Relaxed structures: SrGa6

In SrGa6, a fraction x of the Ga atoms was replaced by Al. Every composition used one cell of 7 atoms with 6 of these sites, and the atoms and the lattice relaxed.

SrGa6 (P4/mmm), relaxed in PBEsol (GPAW):
{"group": "P4/mmm", "cell": {"a": 4.303, "c": 7.826}, "sites": [["Ga", "2h", 0.5, 0.5, 0.1611], ["Ga", "4i", 0, 0.5, 0.3428], ["Sr", "1a", 0, 0, 0]]}

SrAlGa5 (P4mm), relaxed in PBEsol (GPAW):
{"group": "P4mm", "cell": {"a": 4.325, "c": 7.843}, "sites": [["Al", "1b", 0.5, 0.5, 0.1633], ["Ga", "1b", 0.5, 0.5, 0.8383], ["Ga", "2c", 0, 0.5, 0.3437], ["Ga", "2c", 0, 0.5, 0.6568], ["Sr", "1a", 0, 0, 0.9976]]}

SrAl4Ga2 (Pmm2), unstable to distortion according to a learned potential, relaxed in PBEsol (GPAW):
{"group": "Pmm2", "cell": {"a": 4.255, "b": 4.301, "c": 8.064}, "sites": [["Al", "1b", 0, 0.5, 0.6531], ["Al", "1c", 0.5, 0, 0.3459], ["Al", "1c", 0.5, 0, 0.6625], ["Al", "1d", 0.5, 0.5, 0.1578], ["Ga", "1b", 0, 0.5, 0.34], ["Ga", "1d", 0.5, 0.5, 0.8425], ["Sr", "1a", 0, 0, 0.9983]]}

SrAl5Ga (P4mm), unstable to distortion according to a learned potential, relaxed in PBEsol (GPAW):
{"group": "P4mm", "cell": {"a": 4.277, "c": 8.129}, "sites": [["Al", "1b", 0.5, 0.5, 0.8445], ["Al", "2c", 0, 0.5, 0.341], ["Al", "2c", 0, 0.5, 0.6571], ["Ga", "1b", 0.5, 0.5, 0.1572], ["Sr", "1a", 0, 0, 0.0022]]}

SrAl6 (P4/mmm), unstable to distortion according to a learned potential, relaxed in PBEsol (GPAW):
{"group": "P4/mmm", "cell": {"a": 4.3, "c": 8.193}, "sites": [["Al", "2h", 0.5, 0.5, 0.1578], ["Al", "4i", 0, 0.5, 0.343], ["Sr", "1a", 0, 0, 0]]}
